Crystal record: Ra2LaOsO6 (Fm-3m)

The starting structure is a guess, made by putting other elements into another crystal's structure, with its cell estimated from like compounds, by learned potentials and a fit to DFT's volumes.

How was it computed?
The geometry is from r2SCAN (our DFT code, 540 eV cutoff) under symmetry constraints. Single-point runs followed with the hybrid HSE06 (our DFT code). Values from PBEsol (our DFT code) follow a separate relaxation.

Computing times, on virtual CPUs of a shared AMD EPYC server
Method | k-points | One run
r2SCAN (our DFT code) | 6×6×6 | 49 s on 1 CPU
r2SCAN (VASP) | 6×6×6 | not given
PBEsol (our DFT code) | 6×6×6 | 45 s on 1 CPU
TM (VASP) | 6×6×6 | not given
r2SCAN (our DFT code, second run) | 6×6×6 | 45 s on 1 CPU
HSEsol (our DFT code) | 4×4×4 | 77 s on 4 CPUs
HSE06 (our DFT code) | 6×6×6 | 49 s on 12 CPUs
One run is the wall time to compute the 10-atom cell from scratch, at fixed geometry with those k-points, plus any analysis of its bands, orbitals and charges, which differs between methods.

Spin-orbit coupling is left out of the properties listed below, though the crystal holds Os and Ra. Bulk Ra2LaOsO6 was computed with parallel spins. At its relaxed geometry under PBEsol, the lower of two antiparallel starts ends about 110 meV per magnetic atom lower, so the moment, gap and stability given are not the ground state's.

Where are the atoms?
The crystal is cubic (Fm-3m). Its primitive cell in fractional coordinates:
a, b, c = 6.134, 6.134, 6.134 Å; α, β, γ = 60°, 60°, 60°
O 0.7273 0.2727 0.2727
O 0.2727 0.7273 0.7273
O 0.2727 0.7273 0.2727
O 0.7273 0.2727 0.7273
O 0.2727 0.2727 0.7273
O 0.7273 0.7273 0.2727
La 0 0 0
Os 0.5 0.5 0.5
Ra 0.25 0.25 0.25
Ra 0.75 0.75 0.75

What does the calculation predict?
Property | Method and value
Band gap (eV) | r2SCAN gives 0.72, HSE06 gives 1.86, PBEsol gives 0.00
Formation energy (eV/atom) | r2SCAN gives −2.626, PBEsol gives −2.426
Spin moment per atom (μB) | r2SCAN gives 0.30, HSE06 gives 0.30, PBEsol gives 0.28
Volume per atom (Å³) | r2SCAN gives 16.32, PBEsol gives 15.94

In r2SCAN the valence edge is mainly O p and Os d; the conduction edge is mainly Os d.

What is known of its stability?
At 0 K, PBEsol finds no imaginary vibration at the zone centre.